Relaxed structures: I-43d Cu15Si4(110) on P-4m2 InGaP2(112) [zincblende (110)]

2 cells of Cu15Si4(110) on 3 of InGaP2(112), with [001] along [20-1]; the film is strained by +2.4% and +1.8% in the plane and −1.5% along its normal. The learned potential PET-MAD placed the film on the substrate, for up to three pairs of terminations. DFT then relaxed up to 6 Å on each side of the interface, with the rest of the substrate held and the rest of the film rigid, and the same atoms of each slab alone.

The interface (120 Cu, 33 Ga, 33 In, 66 P and 32 Si atoms), relaxed in r2SCAN+rVV10:
284
Lattice="5.6352 8.0219 0 -11.2703 8.0219 0 0 0 48" pbc="T T F"
P -1.456 1.657 6.925
P -7.092 9.679 6.925
P -1.456 9.679 6.925
P -7.317 5.893 7.081
P -1.682 5.893 7.081
P 3.953 5.893 7.081
In -0.378 3.819 7.589
In -6.013 11.841 7.589
In -0.378 11.841 7.589
Ga -6.036 7.747 7.654
Ga -0.401 7.747 7.654
Ga 5.234 7.747 7.654
P -9.868 7.706 9.145
P -4.233 7.706 9.145
P 1.402 7.706 9.145
In -8.452 9.8 9.102
In -2.817 9.8 9.102
In 2.818 9.8 9.102
Ga -2.827 5.791 9.178
Ga 2.808 5.791 9.178
Ga -2.827 13.812 9.178
P -4.222 3.874 9.322
P 1.413 3.874 9.322
P -4.222 11.896 9.322
P -7.05 5.732 11.125
P -1.415 5.732 11.125
P -7.05 13.754 11.125
Ga -0.019 3.798 11.246
Ga -5.654 11.82 11.246
Ga -0.019 11.82 11.246
P -1.452 1.892 11.275
In -5.652 7.838 11.25
In -0.017 7.838 11.25
P -7.087 9.914 11.275
P -1.452 9.914 11.275
In -5.652 15.859 11.25
P -4.226 3.742 13.14
P 1.409 3.742 13.14
P -4.226 11.764 13.14
In -2.818 5.833 13.225
In 2.818 5.833 13.225
Ga -8.453 9.844 13.225
Ga -2.818 9.844 13.225
Ga 2.818 9.844 13.225
In -2.818 13.855 13.225
P -9.862 7.925 13.31
P -4.226 7.925 13.31
P 1.409 7.925 13.31
P -1.409 1.762 15.146
P -7.044 9.784 15.146
P -1.409 9.784 15.146
In 0 3.854 15.23
Ga -5.635 7.865 15.23
Ga 0 7.865 15.23
In -5.635 11.876 15.23
In 0 11.876 15.23
Ga -5.635 15.887 15.23
P -7.044 5.945 15.315
P -1.409 5.945 15.315
P -7.044 13.967 15.315
Ga -2.818 5.886 17.236
Ga 2.818 5.886 17.236
P -9.861 7.805 17.151
P -4.226 7.805 17.151
P 1.409 7.805 17.151
In -8.453 9.896 17.236
In -2.818 9.896 17.236
In 2.818 9.896 17.236
Ga -2.818 13.907 17.236
P -4.226 3.966 17.321
P 1.409 3.966 17.321
P -4.226 11.988 17.321
Ga 0 3.906 19.241
P -7.044 5.826 19.156
P -1.409 5.826 19.156
In -5.635 7.917 19.241
In 0 7.917 19.241
Ga -5.635 11.928 19.241
Ga 0 11.928 19.241
P -7.044 13.848 19.156
In -5.635 15.939 19.241
P -1.409 1.987 19.326
P -7.044 10.009 19.326
P -1.409 10.009 19.326
P -4.226 3.846 21.162
P 1.409 3.846 21.162
In -2.818 5.938 21.246
In 2.818 5.938 21.246
Ga -8.453 9.949 21.246
Ga -2.818 9.949 21.246
Ga 2.818 9.949 21.246
P -4.226 11.868 21.162
In -2.818 13.96 21.246
P -9.862 8.029 21.331
P -4.226 8.029 21.331
P 1.409 8.029 21.331
P -1.368 1.85 23.098
P -7.05 9.9 23.149
Ga -5.659 7.991 23.228
Ga -0.054 7.978 23.22
P -1.497 9.863 23.24
In -0.072 11.932 23.201
In 0.042 3.937 23.271
P -1.384 6.025 23.319
P -7.026 6.05 23.315
In -5.591 11.952 23.293
P -7.003 14.056 23.336
Ga -5.609 15.983 23.271
Ga -2.898 5.995 25.12
P 1.366 7.874 25.113
In 2.834 9.925 25.138
P -4.201 4.013 25.19
Ga 2.838 6.006 25.225
P -9.839 7.891 25.211
P -4.298 7.891 25.159
Ga -2.794 14.015 25.213
In -8.391 9.967 25.284
P 1.453 4.071 25.363
P -4.18 12.101 25.41
In -2.79 9.936 25.47
P -1.319 1.962 27.134
Ga -0.162 4.039 27.13
P -7.168 5.736 27.216
Ga -5.141 4.255 27.334
P -2.063 5.728 27.305
P 4.063 6.184 27.305
P -6.892 10.217 27.331
Ga -5.649 12.222 27.303
In -5.414 7.703 27.435
In 0.489 7.859 27.472
In -10.837 8.07 27.561
P -1.534 9.644 27.748
Cu 3.333 8.168 28.39
Cu -3.632 13.578 28.491
Cu 2.245 6.015 28.702
Cu -2.698 7.492 28.677
Cu -1.704 11.867 28.703
Cu -2.748 2.443 28.811
Cu -0.344 5.825 28.84
Cu 0.367 10.438 28.945
Cu -5.377 9.755 29.003
Cu -3.39 4.975 29.054
Cu -8.231 10.314 29.129
Cu 1.128 3.919 29.196
Cu -7.217 6.398 29.473
Cu -5.995 13.586 29.461
Cu -9.214 7.948 29.588
Cu -2.677 9.805 29.762
Si -4.191 11.712 29.835
Cu -0.622 8.175 29.89
Cu 0.512 1.759 29.999
Si -1.217 3.72 30.009
Cu -4.862 7.155 30.009
Si 1.689 8.796 30.223
Si -5.564 4.713 30.368
Si 2.971 4.614 30.489
Si -7.035 8.642 30.464
Cu 3.445 7.102 30.642
Cu -6.386 11.222 30.79
Cu -3.646 3.214 30.901
Cu 1.141 6.451 31.006
Cu -3.941 13.906 31.01
Cu -1.76 1.516 31.123
Cu -1.308 5.897 31.084
Si -2.799 7.728 31.1
Si -5.572 15.661 31.061
Cu -2.159 12.166 31.16
Cu -4.697 9.466 31.276
Cu -0.286 10.404 31.364
Cu -8.663 10.46 31.501
Cu 0.604 3.997 31.562
Cu -3.817 5.527 31.787
Cu -6.589 6.656 31.795
Cu -6.499 13.454 31.929
Cu -8.862 8.034 32.094
Cu -0.443 8.056 32.247
Cu -1.68 3.839 32.345
Cu -4.381 11.859 32.279
Cu -2.468 9.696 32.37
Cu 0.357 1.563 32.456
Cu 1.844 9.03 32.641
Cu -6.696 9.024 32.781
Cu -6.011 4.511 32.873
Cu 2.478 4.756 32.864
Cu -4.441 7.692 32.932
Cu 4.122 7.753 32.996
Si 0.084 5.735 33.198
Si -2.707 13.678 33.165
Cu -2.195 6.686 33.31
Cu -4.908 14.727 33.304
Cu -3.88 3.428 33.466
Cu -6.7 11.445 33.456
Si -1.787 1.985 33.779
Si -8.811 10.022 33.807
Si -4.589 10.012 33.752
Si -0.356 10.036 33.768
Cu 0.385 3.431 34.097
Cu -2.432 11.453 34.097
Cu -6.355 6.722 34.277
Cu 2.098 6.722 34.277
Si -4.163 5.67 34.363
Si -6.981 13.692 34.363
Cu -1.79 4.528 34.616
Cu -8.629 7.735 34.607
Cu -0.177 7.735 34.607
Cu -4.607 12.55 34.616
Cu 0.39 1.011 34.788
Cu -2.427 9.032 34.788
Cu -6.641 9.631 35.134
Cu 1.812 9.631 35.134
Cu 2.634 3.903 35.288
Cu -0.184 11.925 35.288
Cu -4.606 8.043 35.445
Cu 3.846 8.043 35.445
Cu 0.382 5.51 35.597
Cu -2.436 13.532 35.597
Cu -2.438 6.639 35.755
Cu -5.256 14.661 35.755
Cu -1.586 2.418 36.097
Cu -4.403 10.44 36.097
Cu -3.557 4.113 36.219
Cu -6.375 12.134 36.219
Cu -8.826 9.558 36.259
Cu -0.373 9.558 36.259
Cu -5.29 5.944 36.521
Cu 3.162 5.944 36.521
Si -6.945 7.684 36.474
Si 1.507 7.684 36.474
Cu 0.669 3.214 36.776
Cu -2.148 11.236 36.776
Si 0.07 0.69 37.114
Si -1.319 4.719 37.134
Si -2.748 8.712 37.114
Si -4.136 12.741 37.134
Cu -9.149 7.242 37.34
Cu -0.697 7.242 37.34
Cu -6.578 9.919 37.623
Cu 1.875 9.919 37.623
Si -8.369 11.615 37.67
Si 0.084 11.615 37.67
Cu -7.505 5.452 37.995
Cu 0.948 5.452 37.995
Cu -4.9 8.098 37.987
Cu 3.553 8.098 37.987
Cu -2.907 6.457 38.155
Cu -5.725 14.479 38.155
Cu -1.046 2.533 38.469
Cu -3.864 10.555 38.469
Cu -3.155 4.05 38.626
Cu -9.532 9.523 38.579
Cu -1.079 9.523 38.579
Cu -5.973 12.072 38.626
Cu -7.238 7.845 38.806
Cu 1.214 7.845 38.806
Cu -5.188 5.588 38.886
Cu 3.264 5.588 38.886
Cu -0.984 4.88 39.683
Cu -3.802 12.902 39.683
Cu -0.357 0.396 39.816
Cu 1.34 3.732 39.773
Cu -3.174 8.418 39.816
Cu -1.477 11.754 39.773
Cu -7.703 10.665 39.887
Cu 0.75 10.665 39.887
Si -5.532 9.589 39.996
Si 2.92 9.589 39.996
Cu -9.47 7.303 40.091
Cu -1.018 7.303 40.091
Si -7.36 6.028 40.439
Si 1.093 6.028 40.439
Si -3.195 6.013 40.475
Si -6.013 14.035 40.475
Cu -5.322 7.329 40.604
Cu 3.131 7.329 40.604
Cu -0.601 2.608 40.856
Cu -3.418 10.63 40.856
Cu -2.887 3.727 41
Si -9.679 9.615 40.958
Si -1.226 9.615 40.958
Cu -5.705 11.749 41
Cu -5.222 4.855 41.133
Cu 3.231 4.855 41.133
Cu -7.543 8.498 41.081
Cu 0.91 8.498 41.081

The strained slab of I-43d Cu15Si4(110) alone (120 Cu and 32 Si atoms), relaxed in r2SCAN+rVV10:
152
Lattice="5.6352 8.0219 0 -11.2703 8.0219 0 0 0 25.6" pbc="T T F"
Cu -1.008 5.874 6.565
Cu -3.825 13.896 6.565
Cu -2.949 7.748 6.727
Cu -5.765 15.771 6.726
Cu 0.871 4.189 6.947
Cu -1.947 12.211 6.945
Cu -2.079 1.5 6.998
Cu -4.896 9.522 6.998
Cu -8.526 10.545 7.162
Cu -0.072 10.546 7.162
Cu -7.228 6.556 7.338
Cu 1.223 6.555 7.34
Cu -3.189 5.415 7.567
Cu -9.15 8.175 7.57
Cu -0.698 8.176 7.571
Cu -6.008 13.438 7.563
Si -1.371 3.733 7.66
Si -4.189 11.756 7.659
Cu 0.321 1.927 7.811
Cu -2.497 9.95 7.812
Cu -4.95 7.218 8.111
Cu 3.502 7.218 8.107
Si -5.593 4.775 8.161
Si 2.86 4.775 8.162
Si -6.933 8.798 8.153
Si 1.519 8.799 8.151
Cu -3.607 3.164 8.463
Cu -6.424 11.187 8.459
Cu -0.975 5.973 8.95
Si -2.756 7.661 9.022
Cu -3.799 13.993 8.951
Si -5.575 15.684 9.021
Cu -1.815 1.563 9.319
Cu -4.637 9.583 9.319
Cu -2.221 12.057 9.349
Cu 0.597 4.032 9.351
Cu -8.606 10.524 9.498
Cu -0.157 10.525 9.498
Cu -6.766 6.682 9.704
Cu 1.689 6.685 9.705
Cu -6.717 13.486 9.849
Cu -3.903 5.465 9.85
Cu -1.732 3.944 10.11
Cu -8.888 8.084 10.06
Cu -0.435 8.086 10.06
Cu -4.548 11.963 10.11
Cu 0.41 1.607 10.326
Cu -2.41 9.629 10.326
Cu -6.692 9.04 10.594
Cu 1.761 9.046 10.59
Cu -6.029 4.604 10.816
Cu 2.425 4.605 10.814
Cu -4.46 7.697 10.843
Cu 3.989 7.696 10.841
Si 0.046 5.663 11.136
Si -2.774 13.685 11.136
Cu -2.171 6.684 11.192
Cu -4.99 14.709 11.193
Cu -3.889 3.412 11.354
Cu -6.706 11.433 11.353
Si -1.794 2.03 11.671
Si -8.822 10.014 11.748
Si -0.369 10.014 11.748
Si -4.611 10.052 11.672
Cu 0.36 3.417 11.998
Cu -2.457 11.439 11.998
Cu -6.38 6.708 12.178
Cu 2.072 6.708 12.178
Si -4.189 5.657 12.264
Si -7.006 13.679 12.264
Cu -1.815 4.514 12.517
Cu -8.655 7.721 12.508
Cu -0.202 7.721 12.508
Cu -4.633 12.536 12.517
Cu 0.365 0.997 12.689
Cu -2.452 9.019 12.689
Cu -6.666 9.617 13.036
Cu 1.787 9.617 13.036
Cu 2.609 3.889 13.189
Cu -0.209 11.911 13.189
Cu -4.631 8.029 13.346
Cu 3.821 8.029 13.346
Cu 0.357 5.497 13.498
Cu -2.461 13.518 13.498
Cu -2.463 6.625 13.656
Cu -5.281 14.647 13.656
Cu -1.611 2.405 13.998
Cu -4.428 10.427 13.998
Cu -3.582 4.099 14.121
Cu -6.4 12.121 14.121
Cu -8.851 9.544 14.16
Cu -0.398 9.544 14.16
Cu -5.315 5.931 14.422
Cu 3.137 5.931 14.422
Si -6.97 7.67 14.375
Si 1.482 7.67 14.375
Cu 0.644 3.2 14.678
Cu -2.173 11.222 14.678
Si 0.045 0.676 15.016
Si -1.344 4.705 15.036
Si -2.773 8.698 15.016
Si -4.161 12.727 15.036
Cu -9.174 7.229 15.241
Cu -0.722 7.229 15.241
Cu -6.603 9.905 15.524
Cu 1.85 9.905 15.524
Si -8.394 11.602 15.571
Si 0.059 11.602 15.571
Cu -7.53 5.438 15.896
Cu 0.923 5.438 15.896
Cu -4.925 8.084 15.889
Cu 3.527 8.084 15.889
Cu -2.932 6.444 16.056
Cu -5.75 14.466 16.056
Cu -1.071 2.519 16.37
Cu -3.889 10.541 16.37
Cu -3.18 4.036 16.527
Cu -9.557 9.51 16.481
Cu -1.104 9.51 16.481
Cu -5.998 12.058 16.527
Cu -7.263 7.831 16.707
Cu 1.189 7.831 16.707
Cu -5.214 5.574 16.787
Cu 3.239 5.574 16.787
Cu -1.009 4.866 17.584
Cu -3.827 12.888 17.584
Cu -0.382 0.382 17.718
Cu 1.315 3.718 17.674
Cu -3.2 8.404 17.718
Cu -1.503 11.74 17.674
Cu -7.728 10.652 17.788
Cu 0.725 10.652 17.788
Si -5.558 9.575 17.897
Si 2.895 9.575 17.897
Cu -9.495 7.289 17.992
Cu -1.043 7.289 17.992
Si -7.385 6.015 18.34
Si 1.068 6.015 18.34
Si -3.22 6 18.376
Si -6.038 14.022 18.376
Cu -5.347 7.316 18.505
Cu 3.106 7.316 18.505
Cu -0.626 2.595 18.757
Cu -3.443 10.616 18.757
Cu -2.912 3.713 18.901
Si -9.704 9.601 18.86
Si -1.251 9.601 18.86
Cu -5.73 11.735 18.901
Cu -5.247 4.842 19.034
Cu 3.205 4.842 19.034
Cu -7.568 8.484 18.983
Cu 0.885 8.484 18.983

The interface (120 Cu, 33 Ga, 33 In, 66 P and 32 Si atoms), relaxed in r2SCAN+rVV10:
284
Lattice="5.6352 8.0219 0 -11.2703 8.0219 0 0 0 48" pbc="T T F"
P -1.456 1.657 6.7
P -7.092 9.679 6.7
P -1.456 9.679 6.7
P -7.317 5.893 6.856
P -1.682 5.893 6.856
P 3.953 5.893 6.856
In -0.378 3.819 7.364
Ga -6.036 7.747 7.429
Ga -0.401 7.747 7.429
Ga 5.234 7.747 7.429
In -6.013 11.841 7.364
In -0.378 11.841 7.364
P -9.868 7.706 8.919
P -4.233 7.706 8.919
P 1.402 7.706 8.919
In -8.452 9.8 8.877
In -2.817 9.8 8.877
In 2.818 9.8 8.877
Ga -2.827 5.791 8.953
Ga 2.808 5.791 8.953
Ga -2.827 13.812 8.953
P -4.222 3.874 9.097
P 1.413 3.874 9.097
P -4.222 11.896 9.097
P -7.05 5.732 10.9
P -1.415 5.732 10.9
P -7.05 13.754 10.9
P -1.452 1.892 11.05
Ga -0.019 3.798 11.021
In -5.652 7.838 11.025
In -0.017 7.838 11.025
P -7.087 9.914 11.05
P -1.452 9.914 11.05
Ga -5.654 11.82 11.021
Ga -0.019 11.82 11.021
In -5.652 15.859 11.025
P -4.226 3.742 12.915
P 1.409 3.742 12.915
P -4.226 11.764 12.915
In -2.818 5.833 13
In 2.818 5.833 13
Ga -8.453 9.844 13
Ga -2.818 9.844 13
Ga 2.818 9.844 13
In -2.818 13.855 13
P -9.862 7.925 13.085
P -4.226 7.925 13.085
P 1.409 7.925 13.085
P -1.409 1.762 14.92
P -7.044 9.784 14.92
P -1.409 9.784 14.92
In 0 3.854 15.005
Ga -5.635 7.865 15.005
Ga 0 7.865 15.005
In -5.635 11.876 15.005
In 0 11.876 15.005
Ga -5.635 15.887 15.005
P -7.044 5.945 15.09
P -1.409 5.945 15.09
P -7.044 13.967 15.09
P -9.861 7.805 16.926
P -4.226 7.805 16.926
P 1.409 7.805 16.926
Ga -2.818 5.886 17.011
Ga 2.818 5.886 17.011
In -8.453 9.896 17.011
In -2.818 9.896 17.011
In 2.818 9.896 17.011
Ga -2.818 13.907 17.011
P -4.226 3.966 17.096
P 1.409 3.966 17.096
P -4.226 11.988 17.096
P -7.044 5.826 18.931
P -1.409 5.826 18.931
P -7.044 13.848 18.931
Ga 0 3.906 19.016
In -5.635 7.917 19.016
In 0 7.917 19.016
Ga -5.635 11.928 19.016
Ga 0 11.928 19.016
In -5.635 15.939 19.016
P -1.409 1.987 19.101
P -7.044 10.009 19.101
P -1.409 10.009 19.101
P -4.226 3.846 20.936
P 1.409 3.846 20.936
P -4.226 11.868 20.936
In -2.818 5.938 21.021
In 2.818 5.938 21.021
Ga -8.453 9.949 21.021
Ga -2.818 9.949 21.021
Ga 2.818 9.949 21.021
In -2.818 13.96 21.021
P -9.862 8.029 21.106
P -4.226 8.029 21.106
P 1.409 8.029 21.106
P -7.065 9.877 22.929
P -1.42 9.876 22.929
P -1.439 1.88 23.001
P -6.967 5.987 23.022
Ga -5.667 7.966 22.978
Ga -0.002 7.972 23.029
Ga 5.613 7.998 23.017
In -5.681 11.971 22.995
In 0.036 3.939 23.053
P -1.386 6.031 23.114
P 4.229 6.073 23.128
In 0.069 11.906 23.09
Ga -2.83 13.956 24.818
Ga -2.888 5.968 24.942
P -9.805 7.876 24.852
P -4.256 7.903 24.875
P 1.414 7.903 24.965
In -2.913 10.042 24.958
P 1.549 4.094 25.102
Ga 2.865 6.059 25.079
In -8.393 9.94 25.083
P -4.314 12.126 25.085
In 2.896 9.955 25.213
P -4.213 4.019 25.256
Ga -0.088 4.057 26.743
P -7.306 5.863 26.802
In -5.728 7.831 26.874
P -1.741 5.777 27
In -0.099 7.948 26.975
P -1.444 10.056 26.98
P 4.232 6.104 27.111
Ga -5.567 12.067 27.128
Ga -0.163 12.083 27.102
P -1.089 1.996 27.218
In -10.664 7.707 27.218
P -7.052 10.194 27.199
Cu -0.109 5.839 28.55
Cu -3.167 13.94 28.459
Cu 0.511 1.729 28.847
Cu -2.48 9.765 28.923
Cu -1.415 3.528 28.982
Cu -2.874 5.579 29.023
Cu 1.76 8.6 28.962
Cu -6.512 8.895 29.05
Cu -4.167 11.658 29.123
Si 3.546 6.987 29.154
Cu -8.351 10.545 29.173
Cu 0.023 10.47 29.197
Cu -5.785 13.436 29.236
Si -4.658 7.195 29.261
Si 1.028 4.079 29.64
Si -8.969 8.076 29.689
Cu -5.191 4.805 29.77
Si -1.938 12.18 29.767
Si -0.455 8.052 29.867
Cu -1.784 1.284 30.152
Si -3.468 3.028 30.16
Cu -6.946 6.595 30.164
Cu 1.467 6.483 30.272
Si -6.2 11.088 30.345
Cu 3.266 4.817 30.387
Cu -4.487 9.421 30.368
Cu -5.607 15.633 30.446
Cu -2.71 7.687 30.536
Cu -0.901 5.817 30.821
Cu -3.641 13.891 30.792
Cu 1.324 2.068 31.065
Cu -1.567 10.142 31.125
Cu -7.276 8.917 31.286
Cu 1.212 8.956 31.299
Cu -0.902 3.381 31.37
Cu -3.732 11.493 31.541
Cu -3.204 5.018 31.552
Cu 3.498 7.248 31.572
Cu -5.015 7.313 31.593
Cu -5.873 13.053 31.705
Cu 1.215 4.478 32.021
Cu -1.532 12.569 32.03
Cu 0.627 11.269 32.111
Cu -9.495 7.961 32.204
Cu -7.824 11.173 32.225
Cu -0.977 8.004 32.269
Si -0.538 1.11 32.422
Cu -2.751 2.218 32.521
Si -3.333 9.138 32.514
Cu -5.558 10.193 32.597
Cu -7.278 6.902 32.814
Cu 1.198 6.892 32.792
Si 3.259 5.415 33.045
Si -0.954 5.416 33.093
Si -5.169 5.457 33.068
Si -3.764 13.473 33.098
Cu -3.002 6.84 33.308
Cu -5.863 14.886 33.399
Cu 1.487 2.154 33.554
Cu -1.312 10.225 33.562
Si -7.599 9.129 33.655
Si 0.872 9.166 33.664
Cu -0.787 3.138 33.891
Cu -5.175 7.97 33.903
Cu 3.24 8.014 33.866
Cu -3.609 11.156 33.983
Cu -3.021 4.45 34.071
Cu -5.838 12.472 34.071
Cu 1.218 5.048 34.417
Cu -1.599 13.07 34.417
Cu -9.23 7.342 34.571
Cu -0.777 7.342 34.571
Cu -8.018 11.482 34.728
Cu 0.435 11.482 34.728
Cu -0.212 0.927 34.88
Cu -3.029 8.949 34.88
Cu -5.849 10.078 35.038
Cu 2.603 10.078 35.038
Cu -4.997 5.858 35.38
Cu 3.456 5.858 35.38
Cu -0.979 4.957 35.558
Cu -6.963 7.555 35.567
Cu 1.49 7.555 35.567
Cu -3.797 12.979 35.558
Si 0.893 3.089 35.804
Si -1.925 11.111 35.804
Cu -8.668 9.377 35.889
Cu -0.215 9.377 35.889
Cu -2.725 6.66 36.072
Cu -5.543 14.682 36.072
Si -4.754 8.159 36.316
Si 3.699 8.159 36.316
Si -3.25 4.171 36.375
Si -6.067 12.193 36.375
Cu -1.3 2.609 36.739
Cu -4.117 10.631 36.739
Cu -7.262 5.322 36.902
Cu 1.191 5.322 36.902
Si -8.945 7.086 36.969
Si -0.492 7.086 36.969
Cu 0.461 0.897 37.227
Cu -2.357 8.919 37.227
Cu -8.276 11.631 37.242
Cu 0.176 11.631 37.242
Cu -6.394 9.883 37.483
Cu 2.059 9.883 37.483
Cu -4.559 6.098 37.735
Cu 3.894 6.098 37.735
Cu -1.202 4.797 37.979
Cu -6.67 7.477 38.023
Cu 1.783 7.477 38.023
Cu -4.02 12.819 37.979
Cu 0.77 3.135 38.19
Cu -2.048 11.157 38.19
Cu -8.646 9.029 38.362
Cu -0.193 9.029 38.362
Cu -2.317 6.916 38.588
Cu -4.419 8.51 38.568
Cu 4.034 8.51 38.568
Cu -5.134 14.937 38.588
Cu -3.498 4.073 38.703
Cu -6.315 12.095 38.703
Si -6.265 5.195 39.105
Si 2.188 5.195 39.105
Cu -8.432 6.438 39.495
Cu 0.02 6.438 39.495
Cu -1.503 2.763 39.616
Cu -4.321 10.785 39.616
Si -6.406 9.516 39.884
Si 2.046 9.516 39.884
Cu -8.527 10.965 39.876
Cu -0.074 10.965 39.876
Si 0.638 1.518 39.973
Si -2.18 9.54 39.973
Cu -4.05 6.111 40.245
Cu -6.867 14.133 40.245
Si -1.83 5.092 40.338
Si -4.648 13.114 40.338
Cu 0.414 4.103 40.39
Cu -2.403 12.125 40.39
Cu -6.27 7.224 40.487
Cu 2.183 7.224 40.487
Cu -8.407 8.634 40.734
Cu 0.046 8.634 40.734
Cu -2.03 7.384 40.932
Cu -4.222 8.579 40.902
Cu 4.231 8.579 40.902
Cu -4.848 15.406 40.932
Cu -3.599 3.626 41.03
Cu -6.417 11.648 41.03
Cu -5.797 4.877 41.343
Cu 2.656 4.877 41.343

The strained slab of I-43d Cu15Si4(110) alone (120 Cu and 32 Si atoms), relaxed in r2SCAN+rVV10:
152
Lattice="5.6352 8.0219 0 -11.2703 8.0219 0 0 0 25.92" pbc="T T F"
Cu -0.473 5.89 6.594
Cu -3.287 13.91 6.596
Cu 0.552 1.736 6.947
Cu -2.265 9.757 6.947
Cu -6.478 8.808 6.987
Cu 1.976 8.81 6.989
Cu -1.258 3.6 7.084
Cu -4.076 11.621 7.082
Si -4.703 7.182 7.163
Si 3.751 7.183 7.164
Cu -2.946 5.467 7.27
Cu -5.762 13.491 7.272
Si 0.996 4.117 7.5
Cu -8.371 10.491 7.512
Cu 0.082 10.492 7.511
Si -1.821 12.136 7.501
Si -8.887 8.125 7.6
Si -0.434 8.125 7.599
Cu -6.961 6.593 7.988
Cu 1.492 6.593 7.983
Si -3.358 3.098 8.116
Si -6.176 11.12 8.115
Cu -5.215 4.888 8.185
Cu 3.238 4.888 8.184
Cu -1.64 1.391 8.262
Cu -4.459 9.411 8.262
Cu -2.684 7.685 8.398
Cu -5.502 15.708 8.402
Cu -0.839 5.956 8.884
Cu -3.66 13.98 8.886
Cu 1.088 2.209 9.186
Cu -7.202 8.892 9.249
Cu 1.245 8.892 9.249
Cu -1.726 10.228 9.186
Cu -1.007 3.532 9.508
Cu -4.943 7.257 9.53
Cu 3.506 7.26 9.53
Cu -3.821 11.553 9.506
Cu -3.145 5.002 9.678
Cu -5.963 13.019 9.679
Cu 1.226 4.593 9.871
Cu -1.591 12.614 9.87
Cu -7.881 11.196 10.095
Cu 0.573 11.197 10.096
Cu -9.415 8.097 10.155
Cu -0.966 8.092 10.155
Si -0.574 1.086 10.465
Cu -2.781 2.212 10.511
Si -3.392 9.107 10.464
Cu -5.598 10.239 10.511
Cu -7.279 6.889 10.746
Cu 1.174 6.89 10.746
Si -5.2 5.424 11.015
Si 3.253 5.425 11.014
Si -0.947 5.419 11.111
Si -3.763 13.439 11.111
Cu -2.982 6.865 11.331
Cu -5.796 14.888 11.326
Cu 1.497 2.169 11.579
Si -7.584 9.141 11.617
Si 0.868 9.14 11.617
Cu -1.32 10.19 11.579
Cu -5.198 7.973 11.831
Cu 3.256 7.971 11.832
Cu -0.809 3.11 11.934
Cu -3.626 11.132 11.934
Cu -3.014 4.44 12.031
Cu -5.832 12.462 12.031
Cu 1.225 5.038 12.377
Cu -1.592 13.06 12.377
Cu -9.223 7.333 12.531
Cu -0.771 7.333 12.531
Cu -8.011 11.472 12.688
Cu 0.442 11.472 12.688
Cu -0.205 0.918 12.84
Cu -3.022 8.94 12.84
Cu -5.843 10.068 12.998
Cu 2.61 10.068 12.998
Cu -4.99 5.848 13.34
Cu 3.463 5.848 13.34
Cu -0.973 4.948 13.518
Cu -6.956 7.546 13.527
Cu 1.497 7.546 13.527
Cu -3.79 12.97 13.518
Si 0.9 3.079 13.764
Cu -8.661 9.367 13.849
Cu -0.208 9.367 13.849
Si -1.918 11.101 13.764
Cu -2.718 6.651 14.032
Cu -5.536 14.672 14.032
Si -3.243 4.162 14.335
Si -4.747 8.15 14.276
Si 3.706 8.15 14.276
Si -6.061 12.184 14.335
Cu -1.293 2.599 14.699
Cu -4.111 10.621 14.699
Cu -7.255 5.312 14.862
Cu 1.198 5.312 14.862
Si -8.938 7.077 14.929
Si -0.485 7.077 14.929
Cu 0.468 0.888 15.187
Cu -2.35 8.91 15.187
Cu -8.27 11.621 15.202
Cu 0.183 11.621 15.202
Cu -6.387 9.874 15.443
Cu 2.066 9.874 15.443
Cu -4.552 6.088 15.695
Cu 3.901 6.088 15.695
Cu -1.196 4.787 15.939
Cu -4.013 12.809 15.939
Cu -6.663 7.468 15.983
Cu 1.79 7.468 15.983
Cu 0.776 3.125 16.15
Cu -2.041 11.147 16.15
Cu -8.639 9.019 16.322
Cu -0.186 9.019 16.322
Cu -2.31 6.906 16.548
Cu -4.412 8.501 16.528
Cu 4.041 8.501 16.528
Cu -5.127 14.928 16.548
Cu -3.491 4.064 16.663
Cu -6.309 12.085 16.663
Si -6.258 5.186 17.065
Si 2.195 5.186 17.065
Cu -8.426 6.428 17.454
Cu 0.027 6.428 17.454
Cu -1.497 2.754 17.576
Cu -4.314 10.775 17.576
Si -6.399 9.507 17.843
Si 2.053 9.507 17.843
Cu -8.52 10.956 17.836
Cu -0.067 10.956 17.836
Si 0.645 1.508 17.933
Si -2.173 9.53 17.933
Cu -4.043 6.102 18.205
Cu -6.861 14.123 18.205
Cu 0.421 4.094 18.35
Si -1.823 5.082 18.298
Cu -2.396 12.116 18.35
Si -4.641 13.104 18.298
Cu -6.263 7.214 18.447
Cu 2.19 7.214 18.447
Cu -8.4 8.624 18.694
Cu 0.053 8.624 18.694
Cu -2.024 7.375 18.892
Cu -4.215 8.569 18.862
Cu 4.237 8.569 18.862
Cu -4.841 15.396 18.892
Cu -3.592 3.616 18.99
Cu -6.41 11.638 18.99
Cu -5.79 4.867 19.303
Cu 2.662 4.868 19.303
